Relaxed structures from a DFT study of Si in place of Al at the 180° domain wall on (21-30) in wurtzite AlN

They can include metastable forms and reference structures, such as a clean host or a free molecule. Learned potentials proposed many of the starting structures, and made any amorphous part.

The defect with the wall at one place (Al107N108Si, charge +1), relaxed in r2SCAN+rVV10:
216
Lattice="10.0516 0 0 0 8.0474 0 -0.0002 2.8696 26.946" pbc="T T T"
N 2.69 0.238 0.371
Al 4.593 0.247 0.373
N 7.716 0.238 0.371
Al 9.619 0.247 0.374
N 0.177 1.939 0.705
Al 2.08 1.929 0.706
N 5.203 1.939 0.704
Al 7.106 1.929 0.705
N 2.686 5.418 1.378
Al 4.596 5.419 1.381
N 7.713 5.418 1.377
Al 9.622 5.418 1.382
N 0.191 7.132 1.676
Al 2.067 7.127 1.665
N 5.217 7.132 1.674
Al 7.093 7.127 1.664
N 2.701 2.539 2.343
Al 4.582 2.536 2.334
N 7.727 2.538 2.343
Al 9.608 2.536 2.336
N 0.189 4.253 2.681
Al 2.071 4.258 2.668
N 5.215 4.253 2.677
Al 7.098 4.258 2.667
N 2.695 7.709 3.335
Al 4.586 7.71 3.333
N 7.721 7.709 3.334
Al 9.611 7.71 3.335
N 0.183 1.386 3.673
Al 2.074 1.385 3.666
N 5.209 1.386 3.669
Al 7.1 1.384 3.665
N 2.696 4.83 4.339
Al 4.586 4.83 4.332
N 7.723 4.83 4.338
Al 9.612 4.829 4.337
N 0.183 6.556 4.665
Al 2.076 6.557 4.655
N 5.209 6.556 4.661
Al 7.101 6.556 4.654
N 2.696 1.959 5.333
Al 4.587 1.958 5.322
N 7.722 1.959 5.332
Al 9.612 1.958 5.327
N 0.183 3.682 5.677
Al 2.074 3.683 5.659
N 5.209 3.682 5.666
Al 7.1 3.682 5.657
N 2.695 7.131 6.325
Al 4.587 7.13 6.314
N 7.722 7.13 6.324
Al 9.612 7.13 6.318
Al 2.073 0.808 6.65
Al 7.098 0.806 6.647
N 0.182 0.808 6.666
N 5.207 0.806 6.657
N 2.691 4.257 7.333
Al 4.585 4.257 7.316
N 7.721 4.256 7.33
Al 9.613 4.256 7.33
Al 2.071 5.985 7.641
Al 7.096 5.982 7.639
N 0.181 5.986 7.662
N 5.207 5.982 7.652
N 2.692 1.38 8.322
Al 4.584 1.381 8.305
N 7.717 1.378 8.319
Al 9.605 1.382 8.312
Al 2.069 3.101 8.641
Al 7.09 3.1 8.635
N 0.178 3.1 8.684
N 5.201 3.104 8.654
N 2.697 6.563 9.313
Al 4.581 6.554 9.304
N 7.724 6.56 9.311
Al 9.604 6.563 9.311
Al 2.066 8.278 9.641
N 5.207 8.274 9.643
Al 7.088 8.274 9.637
N 0.184 8.29 9.665
N 2.691 3.679 10.322
Al 4.574 3.686 10.306
N 7.722 3.675 10.312
Al 9.586 3.698 10.32
N 0.167 5.394 10.611
Al 2.079 5.397 10.591
N 5.192 5.393 10.607
Al 7.099 5.391 10.587
N 2.674 8.876 11.291
Al 4.587 8.879 11.268
N 7.711 8.871 11.281
Al 9.602 8.876 11.289
Al 2.087 2.516 11.601
N 5.182 2.526 11.612
Al 7.083 2.51 11.591
N 0.148 2.555 11.711
Al 0.278 5.989 12.344
N 2.168 5.98 12.357
Al 5.297 5.987 12.351
N 7.208 5.971 12.352
Al 2.793 7.669 12.689
N 4.692 7.681 12.682
Al 7.797 7.668 12.684
N 9.705 7.667 12.694
N 7.201 3.11 13.341
Si 0.301 3.117 13.357
N 2.079 3.128 13.385
Al 5.303 3.117 13.359
N 9.74 4.728 13.63
N 4.662 4.819 13.649
Al 7.816 4.806 13.636
Al 2.797 4.842 13.656
Al 0.299 8.278 14.301
N 2.168 8.289 14.317
Al 5.311 8.284 14.313
N 7.2 8.293 14.317
N 4.667 1.958 14.641
Al 7.812 1.965 14.631
N 9.745 2.018 14.566
Al 2.796 1.95 14.667
Al 0.294 5.409 15.328
N 2.173 5.41 15.31
Al 5.314 5.407 15.313
N 7.213 5.403 15.292
N 4.692 7.131 15.636
Al 7.816 7.13 15.645
N 9.712 7.137 15.618
Al 2.803 7.132 15.653
Al 0.295 2.548 16.318
N 2.173 2.534 16.307
Al 5.312 2.53 16.312
N 7.21 2.527 16.29
Al 2.803 4.259 16.647
N 4.693 4.256 16.629
Al 7.817 4.257 16.64
N 9.711 4.26 16.626
Al 0.285 7.702 17.302
N 2.173 7.706 17.297
Al 5.309 7.703 17.308
N 7.2 7.702 17.294
Al 2.798 9.428 17.644
N 4.688 9.429 17.626
Al 7.817 9.426 17.635
N 9.71 9.43 17.602
Al 0.282 4.833 18.305
N 2.172 4.831 18.292
Al 5.308 4.83 18.304
N 7.199 4.829 18.288
Al 2.794 6.555 18.637
N 4.684 6.554 18.624
Al 7.818 6.554 18.634
N 9.71 6.557 18.618
Al 0.279 10.002 19.291
N 2.168 10.002 19.288
Al 5.307 10.002 19.299
N 7.198 10.002 19.284
Al 2.792 3.68 19.63
N 4.683 3.679 19.618
Al 7.818 3.679 19.627
N 9.708 3.678 19.613
Al 0.279 7.128 20.292
N 2.169 7.129 20.285
Al 5.304 7.128 20.295
N 7.195 7.128 20.283
Al 2.791 8.853 20.627
N 4.682 8.853 20.617
Al 7.816 8.853 20.625
N 9.707 8.854 20.61
Al 0.277 4.252 21.286
N 2.168 4.254 21.279
Al 5.303 4.253 21.288
N 7.194 4.254 21.277
Al 2.79 5.978 21.621
N 4.681 5.977 21.612
Al 7.816 5.978 21.62
N 9.707 5.977 21.609
Al 0.275 9.426 22.284
N 2.168 9.427 22.28
Al 5.301 9.427 22.288
N 7.194 9.427 22.279
Al 2.791 3.106 22.612
N 4.681 3.105 22.608
Al 7.817 3.105 22.611
N 9.706 3.105 22.606
N 2.168 6.55 23.274
N 7.194 6.55 23.273
Al 0.277 6.551 23.277
Al 5.303 6.552 23.278
Al 2.791 8.273 23.61
N 4.682 8.274 23.609
Al 7.817 8.273 23.609
N 9.707 8.274 23.606
Al 0.28 3.677 24.276
N 2.162 3.683 24.267
Al 5.306 3.677 24.277
N 7.188 3.683 24.267
Al 2.795 5.4 24.61
N 4.676 5.397 24.601
Al 7.821 5.4 24.609
N 9.702 5.397 24.6
Al 0.284 8.856 25.277
N 2.16 8.851 25.269
Al 5.31 8.856 25.278
N 7.186 8.851 25.268
Al 2.781 10.564 25.563
N 4.691 10.565 25.567
Al 7.807 10.564 25.562
N 9.717 10.565 25.566
Al 0.272 6.006 26.238
N 2.175 5.996 26.24
Al 5.298 6.007 26.238
N 7.201 5.996 26.239
Al 2.784 7.689 26.57
N 4.687 7.698 26.573
Al 7.811 7.689 26.57
N 9.713 7.698 26.573

The defect with the wall at one place (Al107N108Si, charge +1), relaxed in r2SCAN+rVV10:
216
Lattice="10.0516 0 0 0 8.0474 0 -0.0002 2.8696 26.946" pbc="T T T"
N 2.69 0.238 0.371
Al 4.593 0.247 0.374
N 7.717 0.238 0.371
Al 9.619 0.247 0.374
N 0.177 1.939 0.705
Al 2.08 1.929 0.706
N 5.203 1.939 0.704
Al 7.106 1.929 0.706
N 2.687 5.418 1.377
Al 4.597 5.418 1.38
N 7.713 5.418 1.377
Al 9.623 5.418 1.381
N 0.192 7.132 1.676
Al 2.068 7.127 1.665
N 5.218 7.132 1.675
Al 7.094 7.127 1.665
N 2.701 2.538 2.344
Al 4.583 2.536 2.334
N 7.728 2.538 2.343
Al 9.609 2.535 2.336
N 0.189 4.253 2.68
Al 2.072 4.258 2.667
N 5.216 4.253 2.676
Al 7.098 4.258 2.667
N 2.696 7.709 3.335
Al 4.587 7.71 3.334
N 7.722 7.708 3.335
Al 9.612 7.71 3.336
N 0.184 1.386 3.674
Al 2.076 1.384 3.666
N 5.21 1.386 3.67
Al 7.101 1.384 3.666
N 2.697 4.83 4.337
Al 4.588 4.83 4.331
N 7.724 4.83 4.337
Al 9.613 4.83 4.336
N 0.185 6.556 4.667
Al 2.077 6.557 4.656
N 5.21 6.556 4.663
Al 7.103 6.556 4.656
N 2.697 1.958 5.334
Al 4.589 1.957 5.323
N 7.724 1.958 5.333
Al 9.614 1.957 5.328
N 0.185 3.682 5.674
Al 2.075 3.683 5.657
N 5.211 3.681 5.664
Al 7.102 3.682 5.656
N 2.697 7.131 6.327
Al 4.589 7.13 6.316
N 7.723 7.13 6.328
Al 9.613 7.131 6.319
Al 7.1 0.807 6.649
N 0.184 0.808 6.668
Al 2.075 0.808 6.651
N 5.209 0.807 6.66
N 2.694 4.257 7.328
Al 4.587 4.256 7.313
N 7.725 4.256 7.327
Al 9.614 4.256 7.326
Al 2.075 5.983 7.644
Al 7.1 5.98 7.645
N 0.183 5.984 7.662
N 5.21 5.979 7.654
N 2.694 1.383 8.325
Al 4.587 1.38 8.311
N 7.719 1.381 8.323
Al 9.609 1.382 8.317
Al 2.072 3.106 8.639
Al 7.094 3.106 8.635
N 0.181 3.103 8.678
N 5.205 3.107 8.65
N 2.694 6.555 9.317
Al 4.587 6.554 9.302
N 7.721 6.551 9.32
Al 9.61 6.564 9.307
Al 2.072 8.277 9.635
N 5.203 8.276 9.65
Al 7.092 8.273 9.632
N 0.18 8.295 9.672
N 2.691 3.683 10.317
Al 4.58 3.679 10.301
N 7.723 3.68 10.31
Al 9.594 3.69 10.314
N 0.188 5.397 10.638
Al 2.067 5.405 10.631
N 5.212 5.397 10.64
Al 7.093 5.4 10.638
Al 9.59 8.85 11.326
N 2.694 8.858 11.314
Al 4.577 8.851 11.306
N 7.725 8.852 11.306
Al 2.093 2.518 11.591
N 5.178 2.517 11.604
Al 7.086 2.511 11.58
N 0.146 2.55 11.704
N 2.679 5.992 12.274
Al 4.585 6.004 12.264
N 7.735 5.99 12.282
Al 9.624 5.999 12.256
N 0.175 7.688 12.611
Al 2.081 7.685 12.6
N 5.204 7.692 12.605
Al 7.104 7.683 12.597
Si 0.302 3.12 13.347
Al 5.303 3.118 13.347
N 7.194 3.105 13.332
N 2.076 3.121 13.376
N 9.751 4.712 13.65
Al 2.783 4.816 13.691
N 4.672 4.798 13.677
Al 7.796 4.784 13.672
Al 0.28 8.293 14.347
N 2.177 8.295 14.348
N 7.219 8.299 14.342
Al 5.299 8.293 14.355
N 4.664 1.961 14.637
Al 7.815 1.961 14.624
N 9.739 2.023 14.562
Al 2.799 1.944 14.662
Al 0.29 5.407 15.317
N 2.161 5.414 15.313
Al 5.312 5.407 15.308
N 7.202 5.407 15.297
Al 2.801 7.134 15.647
N 4.682 7.124 15.639
Al 7.815 7.132 15.64
N 9.701 7.128 15.62
N 2.172 2.539 16.302
Al 5.31 2.537 16.31
N 7.208 2.532 16.285
Al 0.293 2.555 16.316
N 4.689 4.259 16.632
Al 7.815 4.258 16.644
N 9.707 4.265 16.626
Al 2.8 4.261 16.65
Al 0.283 7.7 17.304
N 2.17 7.704 17.297
Al 5.307 7.702 17.311
N 7.197 7.7 17.294
Al 2.794 9.428 17.639
N 4.686 9.43 17.622
Al 7.813 9.427 17.629
N 9.709 9.43 17.596
Al 0.279 4.834 18.304
N 2.168 4.832 18.293
Al 5.305 4.831 18.305
N 7.195 4.83 18.29
Al 2.792 6.556 18.637
N 4.681 6.555 18.626
Al 7.815 6.555 18.635
N 9.707 6.557 18.619
Al 0.276 10.002 19.288
N 2.166 10.003 19.285
Al 5.304 10.003 19.297
N 7.196 10.002 19.281
Al 2.79 3.68 19.63
N 4.681 3.679 19.618
Al 7.815 3.679 19.627
N 9.706 3.678 19.612
Al 0.277 7.129 20.293
N 2.167 7.13 20.286
Al 5.302 7.129 20.296
N 7.193 7.129 20.284
Al 2.789 8.854 20.626
N 4.68 8.854 20.615
Al 7.814 8.853 20.623
N 9.705 8.855 20.608
Al 0.276 4.252 21.285
N 2.166 4.254 21.279
Al 5.301 4.253 21.288
N 7.192 4.254 21.277
Al 2.788 5.978 21.621
N 4.679 5.977 21.613
Al 7.814 5.978 21.62
N 9.705 5.977 21.609
Al 0.274 9.427 22.283
N 2.166 9.428 22.279
Al 5.3 9.427 22.286
N 7.193 9.427 22.277
Al 2.79 3.106 22.612
N 4.679 3.106 22.608
Al 7.816 3.106 22.611
N 9.705 3.105 22.605
N 2.167 6.55 23.274
N 7.193 6.55 23.274
Al 0.276 6.551 23.276
Al 5.302 6.552 23.278
Al 2.79 8.273 23.609
N 4.681 8.275 23.608
Al 7.816 8.273 23.608
N 9.707 8.275 23.605
Al 0.279 3.677 24.276
N 2.162 3.683 24.267
Al 5.305 3.677 24.277
N 7.188 3.683 24.267
Al 2.794 5.4 24.61
N 4.676 5.397 24.601
Al 7.82 5.4 24.609
N 9.701 5.397 24.6
Al 0.283 8.856 25.276
N 2.159 8.851 25.268
Al 5.309 8.856 25.278
N 7.186 8.851 25.268
Al 2.781 10.565 25.563
N 4.69 10.565 25.567
Al 7.807 10.565 25.563
N 9.716 10.565 25.566
Al 0.271 6.006 26.238
N 2.175 5.996 26.24
Al 5.297 6.006 26.238
N 7.201 5.996 26.24
Al 2.784 7.689 26.569
N 4.687 7.698 26.572
Al 7.811 7.689 26.569
N 9.713 7.698 26.572

The defect with the wall at one place (Al107N108Si, charge +1), relaxed in r2SCAN+rVV10:
216
Lattice="10.0516 0 0 0 8.0474 0 -0.0002 2.8696 26.946" pbc="T T T"
N 2.693 0.238 0.373
Al 4.596 0.247 0.375
N 7.72 0.238 0.373
Al 9.622 0.247 0.375
N 0.18 1.939 0.706
Al 2.083 1.929 0.706
N 5.206 1.939 0.705
Al 7.109 1.929 0.706
N 2.689 5.417 1.379
Al 4.599 5.418 1.382
N 7.716 5.418 1.379
Al 9.625 5.418 1.383
N 0.195 7.131 1.677
Al 2.071 7.127 1.667
N 5.221 7.131 1.676
Al 7.097 7.127 1.666
N 2.704 2.538 2.344
Al 4.586 2.535 2.335
N 7.73 2.538 2.344
Al 9.612 2.535 2.336
N 0.193 4.252 2.68
Al 2.075 4.258 2.669
N 5.218 4.252 2.678
Al 7.101 4.258 2.668
N 2.699 7.708 3.337
Al 4.59 7.709 3.335
N 7.725 7.708 3.336
Al 9.615 7.709 3.337
N 0.187 1.385 3.673
Al 2.079 1.383 3.666
N 5.213 1.385 3.67
Al 7.104 1.384 3.666
N 2.7 4.829 4.339
Al 4.59 4.829 4.333
N 7.727 4.83 4.338
Al 9.616 4.829 4.337
N 0.188 6.555 4.668
Al 2.08 6.556 4.657
N 5.213 6.555 4.665
Al 7.106 6.556 4.657
N 2.7 1.958 5.333
Al 4.591 1.957 5.323
N 7.727 1.958 5.332
Al 9.617 1.957 5.327
N 0.188 3.681 5.675
Al 2.079 3.681 5.659
N 5.214 3.681 5.667
Al 7.105 3.682 5.657
N 2.7 7.128 6.329
Al 4.591 7.129 6.318
N 7.726 7.13 6.328
Al 9.617 7.129 6.32
Al 2.078 0.805 6.649
Al 7.103 0.806 6.647
N 0.187 0.807 6.665
N 5.213 0.806 6.659
N 2.697 4.254 7.331
Al 4.589 4.256 7.317
N 7.727 4.256 7.328
Al 9.617 4.256 7.325
Al 2.078 5.98 7.647
Al 7.103 5.981 7.645
N 0.186 5.983 7.665
N 5.212 5.98 7.658
N 2.698 1.379 8.319
Al 4.589 1.379 8.308
N 7.723 1.382 8.319
Al 9.612 1.38 8.313
Al 2.079 3.101 8.645
Al 7.098 3.105 8.637
N 0.186 3.1 8.676
N 5.208 3.104 8.655
N 2.695 6.554 9.322
Al 4.588 6.554 9.308
N 7.725 6.557 9.319
Al 9.617 6.561 9.313
Al 2.077 8.28 9.634
N 5.208 8.281 9.649
Al 7.096 8.28 9.63
N 0.185 8.295 9.665
N 2.686 3.666 10.323
Al 4.586 3.676 10.304
N 7.723 3.679 10.309
Al 9.603 3.692 10.305
N 0.185 5.4 10.65
Al 2.076 5.397 10.631
N 5.203 5.399 10.644
Al 7.091 5.403 10.624
Al 4.585 8.85 11.304
Al 9.602 8.833 11.319
N 2.694 8.86 11.307
N 7.731 8.86 11.303
N 5.228 2.523 11.644
Al 7.098 2.524 11.612
N 0.15 2.55 11.74
Al 2.08 2.525 11.654
N 2.698 5.965 12.308
Al 4.582 5.976 12.305
N 7.735 5.979 12.293
Al 9.601 5.975 12.293
N 0.18 7.673 12.608
Al 2.096 7.684 12.592
N 5.197 7.686 12.599
Al 7.102 7.689 12.581
N 7.817 3.146 13.243
N 2.7 3.115 13.277
Al 4.593 3.132 13.266
Si 9.592 3.133 13.27
N 0.143 4.723 13.588
Al 2.097 4.795 13.598
N 5.225 4.813 13.596
Al 7.113 4.835 13.592
Al 0.292 8.302 14.338
N 2.182 8.289 14.341
Al 5.305 8.288 14.349
N 7.216 8.293 14.33
N 9.741 2.004 14.596
Al 2.812 1.92 14.689
N 4.713 1.938 14.673
Al 7.801 1.929 14.68
N 2.16 5.417 15.329
N 7.224 5.418 15.336
Al 0.264 5.419 15.359
Al 5.31 5.415 15.356
Al 2.803 7.122 15.638
N 4.68 7.124 15.638
Al 7.827 7.131 15.638
N 9.705 7.144 15.621
N 2.172 2.538 16.302
Al 5.315 2.537 16.315
N 7.203 2.544 16.297
Al 0.301 2.555 16.307
Al 2.798 4.261 16.638
N 4.68 4.254 16.636
Al 7.823 4.264 16.648
N 9.705 4.257 16.636
Al 0.289 7.709 17.306
N 2.176 7.706 17.292
Al 5.309 7.708 17.311
N 7.2 7.71 17.291
Al 2.798 9.428 17.643
N 4.689 9.433 17.63
Al 7.819 9.431 17.64
N 9.713 9.437 17.6
Al 0.284 4.834 18.311
N 2.172 4.831 18.291
Al 5.305 4.831 18.31
N 7.196 4.832 18.295
Al 2.793 6.556 18.634
N 4.685 6.556 18.624
Al 7.816 6.559 18.633
N 9.71 6.559 18.616
Al 0.279 10.005 19.29
N 2.169 10.004 19.287
Al 5.306 10.004 19.302
N 7.199 10.006 19.287
Al 2.792 3.681 19.63
N 4.682 3.68 19.622
Al 7.818 3.683 19.632
N 9.708 3.68 19.617
Al 0.279 7.131 20.292
N 2.169 7.13 20.284
Al 5.305 7.13 20.296
N 7.196 7.131 20.284
Al 2.791 8.854 20.627
N 4.682 8.854 20.619
Al 7.817 8.855 20.627
N 9.708 8.856 20.61
Al 0.278 4.254 21.289
N 2.168 4.255 21.28
Al 5.303 4.255 21.291
N 7.194 4.256 21.282
Al 2.791 5.98 21.621
N 4.682 5.979 21.613
Al 7.816 5.98 21.621
N 9.708 5.979 21.61
Al 0.276 9.428 22.285
N 2.169 9.428 22.28
Al 5.302 9.428 22.29
N 7.195 9.429 22.28
Al 2.792 3.106 22.613
N 4.682 3.106 22.61
Al 7.818 3.107 22.614
N 9.707 3.106 22.608
Al 0.278 6.553 23.277
N 2.169 6.551 23.275
Al 5.304 6.553 23.28
N 7.195 6.551 23.275
Al 2.793 8.274 23.61
N 4.683 8.275 23.61
Al 7.819 8.274 23.61
N 9.709 8.276 23.607
Al 0.282 3.678 24.277
N 2.164 3.683 24.269
Al 5.307 3.678 24.279
N 7.19 3.684 24.269
Al 2.797 5.401 24.61
N 4.678 5.398 24.602
Al 7.823 5.401 24.61
N 9.704 5.398 24.601
Al 0.286 8.856 25.278
N 2.162 8.851 25.27
Al 5.312 8.857 25.28
N 7.188 8.852 25.27
Al 2.783 10.565 25.564
N 4.693 10.565 25.568
Al 7.809 10.565 25.565
N 9.719 10.565 25.568
Al 0.274 6.006 26.239
N 2.177 5.997 26.241
Al 5.3 6.007 26.239
N 7.203 5.997 26.241
Al 2.787 7.689 26.571
N 4.689 7.698 26.574
Al 7.813 7.689 26.571
N 9.716 7.698 26.574

The defect with the wall at one place (Al107N108Si, charge +1), relaxed in r2SCAN+rVV10:
216
Lattice="10.0516 0 0 0 8.0474 0 -0.0002 2.8696 26.946" pbc="T T T"
N 2.693 0.238 0.372
Al 4.595 0.247 0.374
N 7.719 0.238 0.373
Al 9.621 0.247 0.375
N 0.18 1.939 0.707
Al 2.083 1.929 0.707
N 5.205 1.939 0.706
Al 7.108 1.93 0.707
N 2.689 5.418 1.379
Al 4.599 5.418 1.382
N 7.716 5.418 1.379
Al 9.625 5.418 1.383
N 0.195 7.132 1.677
Al 2.071 7.127 1.666
N 5.221 7.132 1.675
Al 7.097 7.127 1.666
N 2.705 2.539 2.344
Al 4.586 2.536 2.335
N 7.731 2.539 2.345
Al 9.612 2.536 2.337
N 0.193 4.253 2.681
Al 2.075 4.258 2.668
N 5.219 4.253 2.678
Al 7.101 4.259 2.669
N 2.7 7.709 3.336
Al 4.59 7.71 3.334
N 7.726 7.709 3.336
Al 9.616 7.71 3.336
N 0.188 1.386 3.673
Al 2.079 1.384 3.666
N 5.214 1.386 3.67
Al 7.105 1.384 3.667
N 2.701 4.83 4.338
Al 4.591 4.83 4.332
N 7.728 4.83 4.339
Al 9.617 4.83 4.336
N 0.189 6.556 4.666
Al 2.081 6.557 4.656
N 5.214 6.556 4.663
Al 7.107 6.557 4.656
N 2.702 1.959 5.333
Al 4.593 1.958 5.323
N 7.728 1.959 5.333
Al 9.618 1.958 5.327
N 0.189 3.682 5.674
Al 2.08 3.682 5.658
N 5.215 3.682 5.667
Al 7.106 3.683 5.658
N 2.701 7.131 6.326
Al 4.593 7.131 6.316
N 7.728 7.131 6.327
Al 9.618 7.131 6.319
Al 2.08 0.807 6.649
Al 7.104 0.808 6.65
N 0.188 0.808 6.666
N 5.214 0.808 6.659
N 2.699 4.256 7.33
Al 4.591 4.257 7.316
N 7.729 4.256 7.33
Al 9.619 4.257 7.324
Al 2.079 5.982 7.643
Al 7.104 5.982 7.644
N 0.188 5.984 7.661
N 5.214 5.982 7.654
N 2.7 1.382 8.32
Al 4.591 1.382 8.308
N 7.725 1.383 8.322
Al 9.613 1.383 8.313
Al 2.081 3.104 8.643
Al 7.1 3.106 8.641
N 0.188 3.103 8.676
N 5.21 3.107 8.656
N 2.698 6.557 9.315
Al 4.59 6.556 9.302
N 7.728 6.557 9.316
Al 9.617 6.562 9.307
Al 2.08 8.281 9.636
N 5.21 8.281 9.648
Al 7.099 8.279 9.635
N 0.187 8.294 9.664
N 2.691 3.675 10.321
Al 4.593 3.679 10.306
N 7.725 3.683 10.318
Al 9.606 3.695 10.307
N 0.189 5.406 10.645
Al 2.08 5.407 10.627
N 5.208 5.406 10.639
Al 7.094 5.41 10.626
N 7.726 8.85 11.31
Al 9.605 8.836 11.311
N 2.69 8.857 11.309
Al 4.59 8.853 11.298
Al 2.089 2.529 11.639
N 5.226 2.529 11.645
Al 7.107 2.521 11.616
N 0.147 2.556 11.733
N 2.7 5.977 12.3
Al 4.59 5.973 12.297
N 7.734 5.982 12.294
Al 9.606 5.972 12.287
N 0.197 7.681 12.637
Al 2.08 7.697 12.632
N 5.21 7.695 12.629
Al 7.089 7.699 12.631
N 2.719 3.105 13.293
Al 4.592 3.109 13.3
N 7.842 3.108 13.296
Si 9.61 3.111 13.297
N 0.144 4.724 13.577
Al 2.106 4.808 13.584
N 5.226 4.808 13.585
Al 7.125 4.829 13.588
Al 9.617 8.309 14.249
N 2.682 8.305 14.265
Al 4.596 8.31 14.262
N 7.727 8.303 14.255
N 0.148 2.022 14.521
Al 7.121 1.937 14.603
Al 2.101 1.951 14.587
N 5.229 1.954 14.583
N 2.159 5.407 15.319
Al 5.311 5.418 15.344
N 7.218 5.411 15.333
Al 0.27 5.415 15.35
Al 2.787 7.097 15.675
N 4.689 7.106 15.661
Al 7.818 7.106 15.677
N 9.729 7.119 15.65
N 2.161 2.537 16.325
N 7.218 2.547 16.336
Al 5.307 2.545 16.35
Al 0.264 2.559 16.351
Al 2.795 4.249 16.631
N 4.671 4.255 16.627
Al 7.823 4.257 16.646
N 9.698 4.263 16.635
Al 0.289 7.705 17.306
N 2.167 7.706 17.299
Al 5.308 7.707 17.304
N 7.191 7.711 17.298
Al 2.793 9.427 17.634
N 4.676 9.427 17.626
Al 7.82 9.429 17.64
N 9.704 9.424 17.615
Al 0.282 4.837 18.311
N 2.17 4.831 18.285
Al 5.302 4.835 18.306
N 7.192 4.835 18.294
Al 2.793 6.554 18.639
N 4.682 6.558 18.625
Al 7.814 6.557 18.64
N 9.706 6.559 18.623
Al 0.278 10.001 19.299
N 2.167 10 19.286
Al 5.303 10.001 19.303
N 7.194 10.001 19.291
Al 2.788 3.679 19.626
N 4.68 3.679 19.617
Al 7.812 3.681 19.629
N 9.706 3.678 19.615
Al 0.276 7.129 20.296
N 2.166 7.128 20.286
Al 5.302 7.129 20.297
N 7.193 7.13 20.288
Al 2.788 8.853 20.627
N 4.679 8.853 20.619
Al 7.814 8.854 20.63
N 9.705 8.854 20.616
Al 0.276 4.252 21.288
N 2.166 4.253 21.277
Al 5.301 4.253 21.288
N 7.192 4.254 21.281
Al 2.789 5.978 21.622
N 4.679 5.977 21.614
Al 7.814 5.978 21.623
N 9.705 5.977 21.612
Al 0.275 9.427 22.288
N 2.167 9.427 22.281
Al 5.3 9.427 22.29
N 7.193 9.428 22.284
Al 2.79 3.106 22.612
N 4.68 3.106 22.608
Al 7.816 3.106 22.614
N 9.706 3.105 22.608
N 2.168 6.549 23.275
N 7.193 6.55 23.276
Al 0.277 6.551 23.279
Al 5.302 6.551 23.28
Al 2.791 8.273 23.61
N 4.681 8.274 23.61
Al 7.817 8.273 23.612
N 9.707 8.274 23.609
Al 0.28 3.677 24.278
N 2.163 3.683 24.268
Al 5.306 3.677 24.278
N 7.189 3.683 24.27
Al 2.795 5.4 24.61
N 4.677 5.397 24.603
Al 7.821 5.4 24.611
N 9.703 5.397 24.603
Al 0.285 8.856 25.279
N 2.161 8.851 25.27
Al 5.311 8.856 25.28
N 7.187 8.851 25.271
Al 2.782 10.564 25.564
N 4.692 10.565 25.568
Al 7.808 10.565 25.565
N 9.718 10.565 25.568
Al 0.273 6.006 26.24
N 2.176 5.996 26.241
Al 5.299 6.006 26.239
N 7.202 5.997 26.242
Al 2.787 7.688 26.571
N 4.689 7.698 26.574
Al 7.813 7.689 26.572
N 9.715 7.698 26.575
